Relaxed structures: Pnma GeS(100) on Fm-3m PbS(100)

6 cells of GeS(100) on 5 of PbS(100), with [001] along [011]; the film is strained by −2.8% and −4.7% in the plane and +1.3% along its normal. The learned potential PET-MAD placed the film on the substrate, for up to three pairs of terminations. DFT then relaxed up to 6 Å on each side of the interface, with the rest of the substrate held and the rest of the film rigid, and the same atoms of each slab alone.

The interface (60 Ge, 40 Pb and 100 S atoms), relaxed in r2SCAN+rVV10:
200
Lattice="4.2033 0 0 0 21.0166 0 0 0 61.44" pbc="T T F"
S 0.006 0.008 6.807
Pb 2.106 2.104 6.76
S 0.006 4.211 6.807
Pb 2.106 6.307 6.76
S 0.006 8.414 6.807
Pb 2.106 10.511 6.76
S 0.006 12.618 6.807
Pb 2.106 14.714 6.76
S 0.006 16.821 6.807
Pb 2.106 18.917 6.76
S 2.107 2.099 9.538
S 2.107 6.302 9.538
S 2.107 10.505 9.538
S 2.107 14.709 9.538
S 2.107 18.912 9.538
Pb 0.003 4.201 9.582
Pb 0.003 8.404 9.582
Pb 0.003 12.607 9.582
Pb 0.003 16.811 9.582
Pb 0.003 21.014 9.582
S 0 0 12.691
Pb 2.102 2.102 12.691
S 0 4.203 12.691
Pb 2.102 6.305 12.691
S 0 8.407 12.691
Pb 2.102 10.508 12.691
S 0 12.61 12.691
Pb 2.102 14.712 12.691
S 0 16.813 12.691
Pb 2.102 18.915 12.691
Pb 0 0 15.663
S 2.102 2.102 15.663
Pb 0 4.203 15.663
S 2.102 6.305 15.663
Pb 0 8.407 15.663
S 2.102 10.508 15.663
Pb 0 12.61 15.663
S 2.102 14.712 15.663
Pb 0 16.813 15.663
S 2.102 18.915 15.663
S 0 0 18.635
Pb 2.102 2.102 18.635
S 0 4.203 18.635
Pb 2.102 6.305 18.635
S 0 8.407 18.635
Pb 2.102 10.508 18.635
S 0 12.61 18.635
Pb 2.102 14.712 18.635
S 0 16.813 18.635
Pb 2.102 18.915 18.635
Pb 0 0 21.607
S 2.102 2.102 21.607
Pb 0 4.203 21.607
S 2.102 6.305 21.607
Pb 0 8.407 21.607
S 2.102 10.508 21.607
Pb 0 12.61 21.607
S 2.102 14.712 21.607
Pb 0 16.813 21.607
S 2.102 18.915 21.607
Pb 2.079 2.102 24.669
S 4.202 4.205 24.711
Pb 2.082 6.307 24.669
S 4.201 8.41 24.722
Pb 2.088 10.509 24.661
S 4.2 12.61 24.723
Pb 2.09 14.711 24.658
S 4.201 16.809 24.723
Pb 2.085 18.914 24.666
S 4.202 21.013 24.714
Pb 4.133 0.003 27.535
S 2.09 2.1 27.476
Pb 4.136 4.202 27.534
S 2.104 6.313 27.477
Pb 4.125 8.402 27.543
S 2.133 10.517 27.475
Pb 4.116 12.608 27.544
S 2.139 14.706 27.474
Pb 4.121 16.817 27.544
S 2.115 18.903 27.476
Ge 1.33 10.958 30.477
Ge 1.329 14.502 30.454
Ge 1.338 18.031 30.535
Ge 1.367 0.501 30.604
Ge 1.376 3.97 30.613
Ge 1.349 7.446 30.566
S 2.923 12.732 30.745
S 2.94 9.213 30.811
S 2.93 16.258 30.779
S 2.97 2.233 30.914
S 2.964 5.717 30.893
S 2.954 19.763 30.869
S 0.843 10.993 32.918
S 0.843 14.486 32.909
S 0.845 17.983 32.943
S 0.849 0.473 32.968
S 0.85 3.982 32.971
S 0.847 7.492 32.954
Ge 3.445 9.261 33.215
Ge 3.442 12.742 33.166
Ge 3.443 16.215 33.191
Ge 3.454 2.224 33.295
Ge 3.452 5.749 33.279
Ge 3.449 19.716 33.26
Ge 2.477 0.488 35.91
Ge 2.477 3.99 35.91
Ge 2.477 7.493 35.91
Ge 2.477 10.996 35.91
Ge 2.477 14.499 35.91
Ge 2.477 18.001 35.91
S 0.868 2.244 36.208
S 0.868 5.747 36.208
S 0.868 9.249 36.208
S 0.868 12.752 36.208
S 0.868 16.255 36.208
S 0.868 19.758 36.208
S 2.965 0.489 38.319
S 2.965 3.992 38.319
S 2.965 7.495 38.319
S 2.965 10.998 38.319
S 2.965 14.501 38.319
S 2.965 18.003 38.319
Ge 0.37 2.236 38.618
Ge 0.37 5.738 38.618
Ge 0.37 9.241 38.618
Ge 0.37 12.744 38.618
Ge 0.37 16.247 38.618
Ge 0.37 19.749 38.618
Ge 1.313 0.541 41.235
Ge 1.313 4.043 41.235
Ge 1.313 7.546 41.235
Ge 1.313 11.049 41.235
Ge 1.313 14.552 41.235
Ge 1.313 18.055 41.235
S 2.92 2.288 41.535
S 2.92 5.791 41.535
S 2.92 9.294 41.535
S 2.92 12.796 41.535
S 2.92 16.299 41.535
S 2.92 19.802 41.535
S 0.822 0.529 43.643
S 0.822 4.032 43.643
S 0.822 7.535 43.643
S 0.822 11.038 43.643
S 0.822 14.54 43.643
S 0.822 18.043 43.643
Ge 3.416 2.285 43.942
Ge 3.416 5.788 43.942
Ge 3.416 9.29 43.942
Ge 3.416 12.793 43.942
Ge 3.416 16.296 43.942
Ge 3.416 19.799 43.942
Ge 2.477 0.488 46.568
Ge 2.477 3.99 46.568
Ge 2.477 7.493 46.568
Ge 2.477 10.996 46.568
Ge 2.477 14.499 46.568
Ge 2.477 18.001 46.568
S 0.868 2.244 46.867
S 0.868 5.747 46.867
S 0.868 9.249 46.867
S 0.868 12.752 46.867
S 0.868 16.255 46.867
S 0.868 19.758 46.867
S 2.965 0.489 48.977
S 2.965 3.992 48.977
S 2.965 7.495 48.977
S 2.965 10.998 48.977
S 2.965 14.501 48.977
S 2.965 18.003 48.977
Ge 0.37 2.236 49.276
Ge 0.37 5.738 49.276
Ge 0.37 9.241 49.276
Ge 0.37 12.744 49.276
Ge 0.37 16.247 49.276
Ge 0.37 19.749 49.276
Ge 1.191 0.516 51.95
Ge 1.191 4.019 51.95
Ge 1.191 7.522 51.95
Ge 1.191 11.024 51.95
Ge 1.191 14.527 51.95
Ge 1.191 18.03 51.95
S 2.803 2.265 52.26
S 2.803 5.768 52.26
S 2.803 9.27 52.26
S 2.803 12.773 52.26
S 2.803 16.276 52.26
S 2.803 19.779 52.26
S 0.693 0.513 54.32
S 0.693 4.016 54.32
S 0.693 7.519 54.32
S 0.693 11.022 54.32
S 0.693 14.525 54.32
S 0.693 18.027 54.32
Ge 3.288 2.264 54.648
Ge 3.288 5.767 54.648
Ge 3.288 9.27 54.648
Ge 3.288 12.772 54.648
Ge 3.288 16.275 54.648
Ge 3.288 19.778 54.648

The strained slab of Pnma GeS(100) alone (60 Ge and 60 S atoms), relaxed in r2SCAN+rVV10:
120
Lattice="4.2033 0 0 0 21.0166 0 0 0 38.4" pbc="T T F"
Ge 1.34 0.482 7.16
Ge 1.34 3.984 7.16
Ge 1.34 7.487 7.161
Ge 1.34 10.99 7.161
Ge 1.34 14.493 7.16
Ge 1.34 17.996 7.16
S 2.939 2.233 7.471
S 2.939 5.735 7.472
S 2.939 9.238 7.472
S 2.939 12.741 7.472
S 2.939 16.244 7.472
S 2.939 19.747 7.471
S 0.85 0.482 9.527
S 0.85 3.984 9.527
S 0.85 7.487 9.528
S 0.85 10.99 9.528
S 0.85 14.492 9.527
S 0.85 17.995 9.527
Ge 3.452 2.232 9.842
Ge 3.451 5.735 9.842
Ge 3.451 9.238 9.843
Ge 3.451 12.741 9.842
Ge 3.451 16.243 9.842
Ge 3.451 19.746 9.842
Ge 2.593 0.463 12.517
Ge 2.593 3.965 12.517
Ge 2.593 7.468 12.517
Ge 2.593 10.971 12.517
Ge 2.593 14.474 12.517
Ge 2.593 17.976 12.517
S 0.985 2.219 12.816
S 0.985 5.722 12.816
S 0.985 9.225 12.816
S 0.985 12.727 12.816
S 0.985 16.23 12.816
S 0.985 19.733 12.816
S 3.081 0.465 14.926
S 3.081 3.967 14.926
S 3.081 7.47 14.926
S 3.081 10.973 14.926
S 3.081 14.476 14.926
S 3.081 17.978 14.926
Ge 0.487 2.211 15.225
Ge 0.487 5.713 15.225
Ge 0.487 9.216 15.225
Ge 0.487 12.719 15.225
Ge 0.487 16.222 15.225
Ge 0.487 19.724 15.225
Ge 1.429 0.516 17.842
Ge 1.429 4.019 17.842
Ge 1.429 7.521 17.842
Ge 1.429 11.024 17.842
Ge 1.429 14.527 17.842
Ge 1.429 18.029 17.842
S 3.036 2.263 18.142
S 3.036 5.766 18.142
S 3.036 9.269 18.142
S 3.036 12.771 18.142
S 3.036 16.274 18.142
S 3.036 19.777 18.142
S 0.938 0.504 20.25
S 0.938 4.007 20.25
S 0.938 7.51 20.25
S 0.938 11.013 20.25
S 0.938 14.515 20.25
S 0.938 18.018 20.25
Ge 3.533 2.26 20.549
Ge 3.533 5.763 20.549
Ge 3.533 9.265 20.549
Ge 3.533 12.768 20.549
Ge 3.533 16.271 20.549
Ge 3.533 19.774 20.549
Ge 2.593 0.463 23.176
Ge 2.593 3.965 23.176
Ge 2.593 7.468 23.176
Ge 2.593 10.971 23.176
Ge 2.593 14.474 23.176
Ge 2.593 17.976 23.176
S 0.985 2.219 23.474
S 0.985 5.722 23.474
S 0.985 9.225 23.474
S 0.985 12.727 23.474
S 0.985 16.23 23.474
S 0.985 19.733 23.474
S 3.081 0.465 25.584
S 3.081 3.967 25.584
S 3.081 7.47 25.584
S 3.081 10.973 25.584
S 3.081 14.476 25.584
S 3.081 17.978 25.584
Ge 0.487 2.211 25.883
Ge 0.487 5.713 25.883
Ge 0.487 9.216 25.883
Ge 0.487 12.719 25.883
Ge 0.487 16.222 25.883
Ge 0.487 19.724 25.883
Ge 1.308 0.491 28.557
Ge 1.308 3.994 28.557
Ge 1.308 7.497 28.557
Ge 1.308 10.999 28.557
Ge 1.308 14.502 28.557
Ge 1.308 18.005 28.557
S 2.92 2.24 28.868
S 2.92 5.743 28.868
S 2.92 9.245 28.868
S 2.92 12.748 28.868
S 2.92 16.251 28.868
S 2.92 19.754 28.868
S 0.81 0.488 30.927
S 0.81 3.991 30.927
S 0.81 7.494 30.927
S 0.81 10.997 30.927
S 0.81 14.5 30.927
S 0.81 18.002 30.927
Ge 3.405 2.239 31.255
Ge 3.405 5.742 31.255
Ge 3.405 9.245 31.255
Ge 3.405 12.747 31.255
Ge 3.405 16.25 31.255
Ge 3.405 19.753 31.255
